Relaxed structures: amorphous SiO2/HfO2 with an oxide layer of 75% Lu and 25% Ce

Each slab has the added oxide between SiO2 below and HfO2 above. Learned potentials melted, quenched and relaxed it. DFT then relaxed only its middle, for up to 12 steps.

A slab (Ce2Hf24Lu6O109Si24), relaxed in r2SCAN:
165
Lattice="10.5 0 0 0 10.5 0 0 0 29" pbc="T T F"
O 9.397 2.346 5.098
O 0.727 4.237 5.131
O 8.346 4.826 5.105
Si 9.644 3.925 5.499
O 1.41 1.772 5.567
O 10.32 10.194 5.588
O 6.551 6.678 5.711
O 3.377 3.662 5.775
Si 10.37 1.303 5.884
Si 1.814 3.294 5.978
O 2.364 9.515 6.092
Si 7.235 5.285 6.221
O 4.699 8.564 6.316
O 6.019 4.172 6.366
Si 0.819 9.331 6.543
O 4.219 6.012 6.636
Si 5.361 7.169 6.703
Si 4.443 4.417 6.759
O 0.429 7.787 6.872
O 9.6 4.135 7.086
Si 3.451 9.07 7.221
O 9.992 1.498 7.465
O 1.483 3.366 7.576
O 7.773 5.666 7.731
O 0.869 9.965 8.043
O 2.749 7.837 8.058
Si 0.24 4.218 8.205
Si 1.226 7.245 8.22
O 5.928 7.349 8.231
O 4.053 10.207 8.224
O 4.112 3.984 8.283
O 0.948 5.666 8.316
Si 10.428 0.563 8.718
Si 7.179 6.582 8.973
O 8.273 7.715 9.318
O 9.283 10.11 9.373
O 0.416 7.869 9.546
O 10.128 3.636 9.558
Si 4.46 10.283 9.801
O 5.555 0.995 9.88
O 0.776 1.223 9.903
Si 3.887 3.88 9.857
Si 9.487 8.568 9.902
O 3.034 2.557 10.079
O 6.16 6.324 10.259
O 7.801 2.563 10.405
O 5.099 8.91 10.416
O 3.034 5.115 10.498
Si 8.901 3.791 10.61
O 8.338 5.294 10.566
O 3.122 0.09 10.673
O 5.291 3.848 10.716
Si 2.149 1.404 10.76
Si 6.686 1.49 10.928
Si 5.483 7.505 11.108
O 7.396 0.107 11.355
O 9.275 8.696 11.55
Si 3.235 5.666 12.012
O 4.254 6.917 11.95
O 9.51 3.704 12.119
O 1.732 1.805 12.243
O 6.679 7.678 12.241
O 5.907 2.05 12.302
Si 5.508 3.673 12.339
Si 8.54 9.978 12.285
Lu 8.293 5.809 12.746
O 1.923 6.16 12.733
O 9.539 0.564 12.85
O 4.068 4.4 12.855
O 6.757 4.332 13.169
Hf 0.09 2.427 13.304
O 7.672 9.52 13.665
Si 6.615 8.217 13.79
Hf 0.936 7.288 14.137
O 9.772 6.179 14.173
O 2.246 8.992 14.172
O 1.25 3.691 14.285
O 5.203 8.741 14.296
O 9.09 2.563 14.609
O 7.304 7.039 14.605
O 3.286 0.857 14.71
O 0.737 0.907 14.811
O 5.241 2.723 14.793
Lu 5.374 0.394 14.878
Ce 3.116 3.159 14.867
O 10.133 8.713 14.863
Si 1.983 10.399 14.956
Hf 7.269 3.092 15.106
Lu 9.174 0.22 15.164
O 7.202 1.164 15.541
O 1.899 6.704 15.709
Lu 3.534 8.196 16.03
Lu 8.846 7.515 16.106
O 2.068 9.844 16.516
O 7.678 4.177 16.643
O 4.882 9.843 16.628
O 3.009 4.048 16.731
O 8.546 9.492 16.846
Ce 1.745 5.366 17.72
O 7.435 6.69 17.848
O 10.11 6.694 17.843
O 3.495 6.954 17.813
O 10.433 4.13 17.914
O 10.392 1.166 18.014
O 3.457 1.373 18.14
Hf 8.655 5.016 18.155
Hf 1.701 0.174 18.4
O 6.915 0.801 18.402
Hf 5 10.449 18.503
Hf 8.868 10.368 18.627
O 0.3 9.326 18.985
O 3.156 9.451 19.14
O 5.528 8.7 19.297
O 5.292 3.475 19.392
O 8.363 3.605 19.496
O 2.013 3.875 19.48
Lu 10.493 2.7 19.617
Hf 3.528 2.637 19.74
Hf 6.945 7.346 19.66
Hf 3.661 7.59 19.681
Hf 10.282 7.572 19.708
O 8.468 8.735 19.732
Hf 6.855 2.322 19.773
O 1.693 6.743 19.981
O 8.733 1.143 20.239
O 1.714 1.248 20.159
O 8.732 6.195 20.164
O 5.213 6.358 20.244
O 5.114 1.068 20.271
O 3.448 2.31 21.846
O 6.949 2.311 21.847
O 10.443 2.313 21.848
O 3.448 7.561 21.858
O 6.949 7.563 21.859
O 10.441 7.565 21.86
O 3.451 5.036 22.05
O 3.45 10.283 22.044
O 6.951 10.283 22.047
O 10.449 10.285 22.047
O 6.952 5.037 22.051
O 10.451 5.038 22.054
Hf 1.7 0.899 22.329
Hf 5.202 0.898 22.329
Hf 8.699 0.901 22.332
Hf 5.202 6.15 22.343
Hf 1.7 6.151 22.343
Hf 8.7 6.154 22.346
Hf 3.451 3.561 23.432
Hf 6.951 3.56 23.434
Hf 10.45 3.562 23.435
Hf 3.45 8.816 23.438
Hf 6.95 8.816 23.441
Hf 10.449 8.818 23.442
O 1.699 2.268 23.8
O 5.2 2.267 23.801
O 8.698 2.268 23.807
O 1.697 7.522 23.813
O 5.199 7.521 23.815
O 8.697 7.522 23.821
O 1.704 4.708 23.866
O 5.2 4.707 23.865
O 8.702 4.709 23.867
O 1.701 9.963 23.86
O 5.199 9.963 23.861
O 8.7 9.965 23.863

A slab (Ce2Hf24Lu6O109Si24), relaxed in r2SCAN:
165
Lattice="10.5 0 0 0 10.5 0 0 0 29" pbc="T T F"
O 9.19 0.723 5.091
O 6.332 1.3 5.07
O 3.861 0.31 5.233
O 1.359 10.039 5.316
O 3.289 8.157 5.497
O 3.444 5.372 5.649
Si 7.74 1.018 5.844
Si 4.929 1.329 5.924
Si 2.856 9.693 5.879
Si 10.483 0.13 5.962
O 4.402 2.863 6.004
Si 3.821 6.833 6.276
O 5.456 6.79 6.293
O 1.947 3.514 6.649
Si 3.469 4.04 6.599
O 7.414 4.981 6.563
O 7.447 10.14 6.626
O 8.003 7.577 6.659
O 0.426 1.409 6.832
O 7.867 2.301 6.831
O 9.841 3.925 6.797
O 9.927 9.384 6.835
Si 6.879 6.454 6.988
Si 0.567 2.962 7.223
Si 8.284 3.799 7.259
Si 8.409 9.022 7.264
O 5.157 0.792 7.457
O 3.045 9.826 7.51
O 3.082 6.84 7.754
O 3.98 4.497 8.104
O 5.314 8.679 8.277
Si 4.472 10.071 8.283
O 6.716 6.516 8.607
O 0.556 2.949 8.841
O 8.104 3.951 8.85
O 8.279 9.181 8.856
Si 3.463 5.798 8.952
Si 5.762 7.532 9.4
O 3.926 10.46 9.739
O 10.034 0.602 9.764
O 4.543 6.583 9.862
O 2.341 5.347 10.019
Si 0.067 2.111 10.146
Si 9.249 9.709 10.059
Si 8.56 4.344 10.353
O 10.156 8.41 10.355
O 9.384 5.751 10.467
O 9.411 3.035 10.838
O 6.482 8.047 10.754
O 1.244 1.962 11.259
O 7.22 4.441 11.274
Si 9.909 7.08 11.293
Si 4.168 10.097 11.29
O 8.299 9.978 11.352
O 5.754 10.443 11.43
Si 2.043 5.579 11.608
O 0.995 6.852 11.717
Si 6.859 9.329 11.706
O 3.707 8.68 11.817
O 5.354 2.591 11.896
O 1.122 4.378 12.154
O 3.462 0.684 12.257
Si 6.527 3.582 12.46
Si 1.421 2.867 12.611
O 3.217 6.025 12.593
O 9.037 7.421 12.561
Si 4.234 1.932 12.87
O 2.988 2.969 13.168
Lu 2.256 7.964 13.243
O 6.75 8.904 13.247
O 7.688 2.809 13.272
O 5.722 4.539 13.498
O 0.419 2.362 13.746
Ce 5.529 6.919 13.729
O 0.491 8.979 14.217
Lu 8.655 8.586 14.297
O 4.848 1.776 14.363
Hf 9.097 2.286 14.503
O 3.895 7.748 14.634
O 7.374 6.825 14.807
O 8.357 0.52 14.986
O 1.328 6.723 14.998
Hf 4.432 3.764 15.133
O 5.057 5.651 15.642
Si 0.719 8.119 15.599
O 8.819 3.532 15.967
Ce 6.355 0.8 16.057
O 2.804 4.083 16.126
O 9.691 8.101 16.216
O 5.886 3.225 16.336
Lu 7.253 5.215 16.26
Lu 3.068 6.399 16.271
O 6.233 9.405 16.352
O 1.911 8.592 16.578
O 7.607 6.84 17.92
O 7.157 1.613 17.997
O 0.784 1.898 18.051
O 4.091 1.949 18.124
O 0.658 4.445 18.07
O 3.852 7.152 18.131
Lu 9.429 3.206 18.213
O 7.453 4.301 18.201
O 4.16 4.528 18.209
O 3.921 9.694 18.21
Hf 2.356 3.343 18.312
O 0.656 7.069 18.271
Hf 9.335 8.144 18.295
Lu 5.775 8.515 18.393
Hf 5.708 3.248 18.57
Hf 2.214 8.587 18.644
O 7.938 9.509 18.692
O 0.226 9.588 18.716
Hf 4.022 0.592 19.679
Hf 0.685 0.779 19.699
Hf 0.584 5.716 19.729
Hf 7.555 5.746 19.746
Hf 7.411 0.605 19.753
Hf 4.087 5.874 19.76
O 9.32 4.647 19.886
O 2.353 4.687 19.906
O 5.744 9.998 19.937
O 9.28 1.671 20.009
O 2.34 2.065 20.12
O 5.813 4.667 20.074
O 5.829 7.18 20.125
O 9.236 7.221 20.131
O 2.297 10.039 20.072
O 5.809 1.997 20.197
O 2.347 7.24 20.231
O 0.559 0.828 21.846
O 4.056 0.829 21.847
O 7.558 0.828 21.847
O 0.56 6.079 21.85
O 4.057 6.078 21.851
O 7.555 6.08 21.851
O 0.556 3.35 22.038
O 4.057 3.351 22.043
O 7.558 3.351 22.041
O 0.557 8.6 22.041
O 4.06 8.603 22.04
O 7.556 8.6 22.044
Hf 2.306 2.233 22.331
Hf 5.807 2.233 22.331
Hf 9.307 2.232 22.331
Hf 2.308 7.483 22.334
Hf 5.806 7.481 22.337
Hf 9.307 7.482 22.335
Hf 0.558 4.816 23.429
Hf 4.056 4.817 23.432
Hf 7.557 4.816 23.43
Hf 0.558 10.067 23.427
Hf 4.059 10.067 23.429
Hf 7.558 10.066 23.43
O 2.306 0.857 23.804
O 5.808 0.851 23.799
O 9.307 0.852 23.8
O 2.307 6.107 23.806
O 5.804 6.102 23.806
O 9.307 6.103 23.804
O 2.304 3.665 23.858
O 5.808 3.661 23.86
O 9.308 3.663 23.858
O 2.308 8.917 23.857
O 5.806 8.911 23.865
O 9.308 8.913 23.862

A slab (Ce2Hf24Lu6O109Si24), relaxed in r2SCAN:
165
Lattice="10.5 0 0 0 10.5 0 0 0 29" pbc="T T F"
O 3.067 4.83 5.225
O 5.625 4.54 5.345
O 4.667 7.1 5.293
O 2.52 8.545 5.42
O 5.421 1.825 5.606
O 1.335 2.779 5.634
Si 4.436 5.567 5.739
O 4.965 9.688 5.737
O 0.708 10.421 5.677
O 0.04 7.7 5.755
O 9.241 5.176 5.865
Si 4.02 8.399 6.029
O 3.071 0.876 6.126
O 7.597 3.036 6.104
Si 1.106 8.886 6.137
Si 1.522 1.25 6.24
Si 5.995 3.208 6.21
Si 2.011 4.146 6.267
Si 4.64 0.647 6.371
Si 10.241 6.297 6.533
O 1.077 5.396 6.721
Si 8.636 4.002 6.835
O 4.352 5.691 7.36
O 9.753 3.099 7.576
O 2.792 3.655 7.62
O 5.402 3.393 7.734
O 3.855 8.33 7.659
O 1.115 1.322 7.785
O 1.316 8.785 7.764
O 5.012 0.699 7.955
O 7.817 4.798 7.991
O 9.558 6.74 7.952
Si 4.153 4.334 8.219
Si 10.461 2.067 8.593
Si 2.661 8.774 8.681
Si 8.626 5.834 8.921
Si 4.316 0.733 9.421
O 3.195 10.056 9.435
O 0.962 3 9.538
O 9.214 1.885 9.644
O 4.266 4.838 9.74
O 3.435 2.041 9.766
O 7.6 6.759 9.758
O 2.464 7.58 9.783
O 9.333 4.728 9.921
Lu 5.482 6.733 10.111
O 5.467 0.534 10.521
Si 1.992 2.271 10.545
Si 9.088 3.263 10.609
O 10.349 7.339 10.698
O 1.25 0.872 10.863
O 6.104 8.556 11.003
Si 1.378 7.557 11.059
Lu 8.502 8.153 11.439
O 7.711 3.283 11.497
Si 5.624 9.933 11.733
O 9.601 9.945 11.735
O 2.369 3.117 11.848
O 1.593 8.999 11.764
O 10.105 3.075 11.892
Si 0.635 10.29 11.893
O 5.265 5.954 11.978
Ce 3.881 4.525 12.214
O 2.03 6.532 12.166
O 4.291 9.941 12.597
O 6.946 10.282 12.669
O 8.54 7.021 13.194
O 1.056 0.302 13.415
Ce 8.722 3.189 13.429
Si 2.019 6.739 13.856
O 4.723 3.259 13.961
O 2.812 5.317 14.095
O 0.449 6.92 14.309
Lu 3.154 10.02 14.328
Si 9.387 6.493 14.432
O 2.8 8.02 14.388
O 9.465 4.869 14.648
Hf 7.239 10.468 14.573
O 7.097 2.105 14.652
O 10.415 2.368 14.749
O 9.243 0.108 14.836
Si 0.246 0.769 14.796
O 5.165 0.625 15.01
Si 5.469 2.255 14.977
O 6.721 8.708 15.184
O 1.462 0.416 15.813
O 8.564 6.91 15.847
Lu 3.723 4.502 15.936
Si 6.986 7.431 16.097
Lu 0.537 4.025 16.17
O 5.739 6.411 16.176
O 5.158 2.849 16.433
O 1.914 5.688 16.422
O 2.357 2.926 16.54
O 7.172 7.868 17.694
O 7.345 0.053 17.839
Hf 1.801 1.296 17.816
O 10.476 2.593 17.754
O 3.598 0.287 17.883
O 10.383 5.149 17.926
O 3.661 7.788 17.943
O 0.093 0.089 18.046
Lu 5.575 1.353 18.016
O 7.405 2.622 17.979
O 3.889 5.173 18
O 0.218 7.706 18
O 7.221 5.416 18.177
Hf 1.962 6.649 18.181
Hf 5.398 6.591 18.319
Hf 8.956 6.604 18.343
Hf 8.925 1.372 18.42
O 2.037 2.832 19.304
Hf 3.648 9.342 19.43
O 5.298 2.886 19.466
Hf 0.174 3.921 19.509
Hf 7.182 3.94 19.498
Hf 0.24 9.199 19.505
Hf 7.154 9.3 19.473
Hf 3.669 3.993 19.609
O 5.48 8.127 19.642
O 8.858 8.113 19.673
O 1.976 8.152 19.744
O 5.472 0.123 19.902
O 1.921 0.153 19.879
O 9.002 2.817 19.887
O 1.892 5.375 19.866
O 8.864 0.125 20.003
O 5.408 5.384 20.012
O 9.01 5.382 19.995
O 0.184 4.246 21.617
O 3.681 4.244 21.619
O 7.181 4.245 21.617
O 0.183 9.496 21.616
O 3.681 9.494 21.617
O 7.183 9.495 21.614
O 0.184 1.523 21.81
O 3.683 1.522 21.811
O 7.182 1.521 21.81
O 0.184 6.772 21.811
O 3.683 6.77 21.814
O 7.184 6.771 21.81
Hf 1.933 0.409 22.101
Hf 5.432 0.408 22.1
Hf 8.933 0.409 22.099
Hf 1.932 5.658 22.103
Hf 5.433 5.658 22.102
Hf 8.934 5.658 22.101
Hf 0.184 2.994 23.2
Hf 3.683 2.993 23.201
Hf 7.183 2.993 23.201
Hf 0.183 8.245 23.201
Hf 3.684 8.244 23.201
Hf 7.184 8.244 23.198
O 1.934 1.847 23.625
O 5.433 1.848 23.625
O 8.932 1.847 23.624
O 1.93 4.289 23.577
O 5.433 4.29 23.576
O 8.933 4.287 23.574
O 1.933 7.097 23.626
O 5.435 7.099 23.624
O 8.933 7.097 23.625
O 1.931 9.539 23.574
O 5.434 9.539 23.573
O 8.931 9.538 23.571

A slab (Ce2Hf24Lu6O109Si24), relaxed in r2SCAN:
165
Lattice="10.5 0 0 0 10.5 0 0 0 29" pbc="T T F"
O 4.816 9.271 5.154
O 5.303 1.534 5.28
O 2.946 6.941 5.377
O 7.318 10.379 5.365
O 1.127 8.597 5.468
O 5.71 4.229 5.581
Si 5.718 0.02 5.727
O 1.994 0.681 5.797
O 0.053 6.23 5.944
O 5.503 6.865 5.862
Si 4.252 7.87 5.869
O 3.381 3.003 6.128
O 7.854 5.862 6.079
Si 1.434 7.113 6.062
O 9.991 10.393 6.071
O 0.699 2.908 6.237
Si 5.011 2.874 6.162
Si 1.025 9.971 6.296
Si 8.499 0.38 6.377
O 8.59 2.023 6.354
Si 6.28 5.552 6.368
Si 2.096 2.129 6.553
Si 9.253 5.872 6.912
Si 9.8 2.844 7.084
O 3.852 8.416 7.336
O 5.594 0.103 7.35
O 9.397 4.352 7.45
O 5.571 2.79 7.706
O 1.685 7.072 7.682
O 1.512 9.627 7.826
O 8.112 10.235 7.82
O 6.005 5.307 7.969
O 2.183 1.842 8.158
O 9.069 6.907 8.175
Si 2.499 8.381 8.218
O 10.091 1.973 8.421
Si 6.66 10.375 8.532
Si 5.738 3.947 8.845
O 6.734 8.729 8.959
Si 7.99 7.668 9.218
Si 1.07 2.172 9.291
O 4.297 4.114 9.604
O 1.531 3.748 9.669
O 6.892 3.416 9.837
O 2.755 8.315 9.807
O 6.371 0.717 9.854
O 7.308 6.472 10.08
O 8.985 8.479 10.226
Si 2.878 4.311 10.414
O 1.304 1.258 10.583
Si 6.765 2.095 10.763
O 2.796 5.885 10.803
O 0.661 7.28 11.105
Si 2.27 7.387 11.069
O 8.116 1.548 11.423
Si 9.796 7.999 11.536
Si 7.078 6.611 11.687
O 5.498 2.091 11.753
O 3.034 3.481 11.815
Lu 2.912 1.317 12.117
O 8.871 6.622 12.129
O 6.706 8.101 12.094
Lu 6.493 10.136 12.148
O 6.267 5.379 12.239
O 2.725 8.088 12.452
O 9.96 9.258 12.493
O 4.389 10.072 12.451
Ce 9.714 0.903 12.899
O 10.257 4.212 13.017
Lu 5.021 3.878 13.114
O 1.113 1.704 13.218
Si 9.501 5.572 13.361
Si 3.641 9.005 13.464
O 7.728 0.221 13.72
Lu 1.701 3.754 13.985
O 3.397 5.136 13.957
O 3.692 2.331 14.067
O 6.809 2.967 14.09
O 0.056 6.53 14.098
O 8.137 5.447 14.228
O 4.531 8.042 14.387
O 2.847 10.095 14.421
Si 7.276 4.278 14.958
O 9.636 1.17 15.272
Lu 7.413 1.332 15.516
O 5.808 4.812 15.452
Hf 3.604 1.07 15.581
Ce 3.86 6.335 15.617
O 5.474 0.3 15.823
O 1.701 1.901 15.885
O 8.396 3.554 15.891
O 1.545 4.775 15.948
Hf 0.21 6.749 16.041
O 1.966 7.619 16.018
O 9.286 8.094 16.26
Si 0.259 1.384 16.378
O 0.299 0.088 17.418
O 3.808 2.545 17.386
O 9.978 5.39 17.448
O 4.21 7.965 17.416
O 3.539 0.021 17.494
O 10.452 2.588 17.48
O 3.76 5.036 17.515
Hf 5.496 9.456 17.46
O 7.51 10.461 17.488
O 6.955 2.508 17.612
Hf 2.105 3.878 17.668
O 7.098 5.093 17.715
Lu 2.25 8.837 17.775
Hf 8.713 3.777 17.877
O 6.866 8.023 18.03
Hf 8.834 8.863 17.996
Hf 5.384 3.894 18.056
O 0.472 7.819 18.256
Hf 3.607 1.216 19.168
Hf 7.152 1.186 19.182
O 1.893 2.298 19.154
Hf 7.099 6.36 19.228
Hf 0.168 1.154 19.253
O 1.565 4.957 19.328
Hf 10.459 6.208 19.26
O 8.872 2.289 19.365
O 5.427 10.254 19.369
O 5.322 2.335 19.478
O 8.802 7.477 19.474
O 1.893 10.249 19.638
O 8.997 10.264 19.623
O 8.783 4.959 19.675
O 5.52 5.07 19.678
O 0.125 0.912 21.306
O 3.624 0.917 21.3
O 7.12 0.913 21.301
O 0.122 6.163 21.31
O 3.627 6.167 21.307
O 7.122 6.163 21.31
O 0.125 3.636 21.501
O 3.619 3.64 21.502
O 7.121 3.639 21.501
O 0.122 8.887 21.497
O 3.62 8.891 21.505
O 7.123 8.886 21.5
Hf 1.872 4.752 21.794
Hf 5.371 4.753 21.795
Hf 8.874 4.753 21.792
Hf 1.871 10.003 21.787
Hf 5.373 10.001 21.788
Hf 8.871 10.002 21.787
Hf 0.122 2.167 22.888
Hf 3.621 2.164 22.887
Hf 7.12 2.166 22.885
Hf 0.122 7.419 22.889
Hf 3.621 7.417 22.892
Hf 7.123 7.415 22.892
O 1.879 0.871 23.26
O 5.373 0.871 23.259
O 8.865 0.874 23.257
O 1.87 3.311 23.32
O 5.368 3.311 23.316
O 8.873 3.313 23.312
O 1.878 6.123 23.264
O 5.372 6.12 23.269
O 8.874 6.123 23.265
O 1.868 8.564 23.314
O 5.373 8.561 23.313
O 8.873 8.564 23.313

A slab (Ce2Hf24Lu6O109Si24), relaxed in r2SCAN:
165
Lattice="10.5 0 0 0 10.5 0 0 0 29" pbc="T T F"
O 3.835 1.949 5.148
O 5.42 7.312 5.147
O 4.566 9.791 5.23
O 7.179 9.641 5.308
O 4.214 4.76 5.395
O 2.009 0.063 5.581
O 0.617 8.298 5.638
O 9.753 10.49 5.64
O 2.869 7.014 5.686
Si 5.799 8.831 5.713
Si 3.579 0.453 5.791
O 0.619 5.64 5.774
Si 4.319 6.324 5.89
O 7.817 1.751 5.997
Si 3.627 3.347 5.994
Si 8.202 0.136 6.12
Si 0.658 9.84 6.136
O 2.006 3.444 6.171
Si 1.352 7.005 6.234
O 9.778 3.491 6.282
Si 0.667 4.243 6.604
Si 8.435 2.931 6.982
O 5.976 8.555 7.306
O 3.978 0.544 7.369
O 4.425 3.103 7.39
O 7.401 4.099 7.505
O 4.625 6.351 7.493
O 0.725 9.852 7.745
O 8.092 10.269 7.715
O 1.272 7.04 7.868
Si 4.677 1.736 8.228
O 0.771 4.534 8.203
O 8.822 2.155 8.349
Si 5.634 7.336 8.319
O 6.238 1.427 8.552
Si 7.788 0.97 8.763
O 6.863 6.361 8.769
Si 6.902 4.745 8.932
Si 1.3 5.837 9.024
Si 1.172 9.825 9.253
O 5.491 4.188 9.404
O 2.724 9.388 9.434
O 5.035 8.035 9.63
O 0.878 0.869 9.663
O 3.888 1.828 9.699
O 2.657 5.532 9.801
O 7.968 4.516 10.147
O 0.095 6.27 10.093
O 0.293 8.893 10.219
O 8.051 0.7 10.338
Si 3.893 8.835 10.395
Lu 4.146 4.31 10.922
Si 10.342 7.579 11.028
Si 0.976 1.463 11.14
O 4.553 10.152 11.135
Si 3.819 1.106 11.174
O 1.228 3.065 11.164
O 3.319 7.785 11.47
O 2.314 0.74 11.75
Si 7.572 4.378 11.727
Si 8.484 1.278 11.795
O 9.006 7.841 11.847
O 10.127 1.179 12.001
O 8.244 2.873 12.047
O 6.034 4.639 12.057
O 4.299 2.287 12.174
O 0.862 7.239 12.323
Si 2.461 6.87 12.47
O 8.658 5.226 12.646
O 2.571 5.258 12.577
Ce 0.262 4.121 12.724
O 7.735 0.502 12.958
Lu 9.122 7.101 13.781
O 2.901 7.462 13.919
O 1.529 2.56 14.142
Lu 3.881 2.185 14.295
O 4.662 0.166 14.418
O 0.073 5.307 14.364
O 1.183 10.378 14.544
Lu 6.808 10.475 14.64
Lu 3.021 9.385 14.777
O 8.159 8.861 15.028
Si 1.179 1.397 15.221
O 5.555 2.89 15.221
O 0.145 7.762 15.246
Ce 1.685 6.298 15.54
Lu 9.998 9.656 15.895
O 2.616 1.294 16.124
O 10.379 1.327 16.132
O 7.502 1.389 16.186
Si 6.757 2.883 16.244
O 7.635 4.227 16.321
O 2.639 4.584 16.349
O 2.73 8.12 16.393
O 6.279 2.736 17.864
O 9.052 9.771 17.903
O 1.26 6.358 17.998
O 9.064 6.461 17.991
O 1.19 9.813 17.971
O 6.56 6.449 18.105
O 6.56 9.803 18.096
O 3.757 9.873 18.1
Hf 2.433 0.963 18.194
O 3.767 6.397 18.21
Hf 7.925 1.038 18.295
O 1.513 2.856 18.273
O 8.886 2.859 18.255
Hf 2.524 4.722 18.317
Hf 7.949 4.776 18.251
Hf 2.697 8.129 18.389
Hf 7.82 8.097 18.461
O 4.075 1.381 19.41
O 4.14 4.379 19.519
Hf 5.188 9.922 19.546
Hf 10.452 2.861 19.594
Hf 5.219 6.354 19.58
Hf 10.467 6.388 19.593
Hf 10.474 9.823 19.609
Hf 5.386 2.86 19.666
O 9.367 1.018 19.776
O 9.399 4.671 19.775
O 9.3 8.13 19.874
O 4.174 8.163 19.87
O 1.38 0.975 20.027
O 6.657 1.122 20.009
O 6.673 4.592 19.983
O 1.366 8.11 20.035
O 1.363 4.705 20.076
O 6.638 8.108 20.082
O 0.239 2.852 21.719
O 5.485 2.867 21.717
O 0.243 6.354 21.72
O 5.488 6.357 21.718
O 0.236 9.86 21.713
O 5.487 9.855 21.71
O 2.764 2.861 21.917
O 8.013 2.861 21.912
O 2.767 6.358 21.913
O 8.018 6.355 21.907
O 2.764 9.86 21.905
O 8.01 9.857 21.917
Hf 1.648 1.109 22.199
Hf 6.901 1.109 22.199
Hf 1.651 4.609 22.205
Hf 6.897 4.61 22.202
Hf 1.651 8.11 22.197
Hf 6.9 8.104 22.199
Hf 4.234 2.861 23.303
Hf 9.485 2.856 23.301
Hf 4.236 6.36 23.303
Hf 9.484 6.355 23.3
Hf 4.234 9.859 23.294
Hf 9.487 9.856 23.298
O 0.278 1.104 23.673
O 3.087 1.108 23.724
O 5.527 1.111 23.666
O 8.338 1.11 23.726
O 0.277 4.605 23.675
O 3.087 4.612 23.734
O 5.528 4.612 23.677
O 8.336 4.609 23.729
O 0.278 8.111 23.667
O 3.087 8.113 23.724
O 5.528 8.11 23.67
O 8.338 8.102 23.726
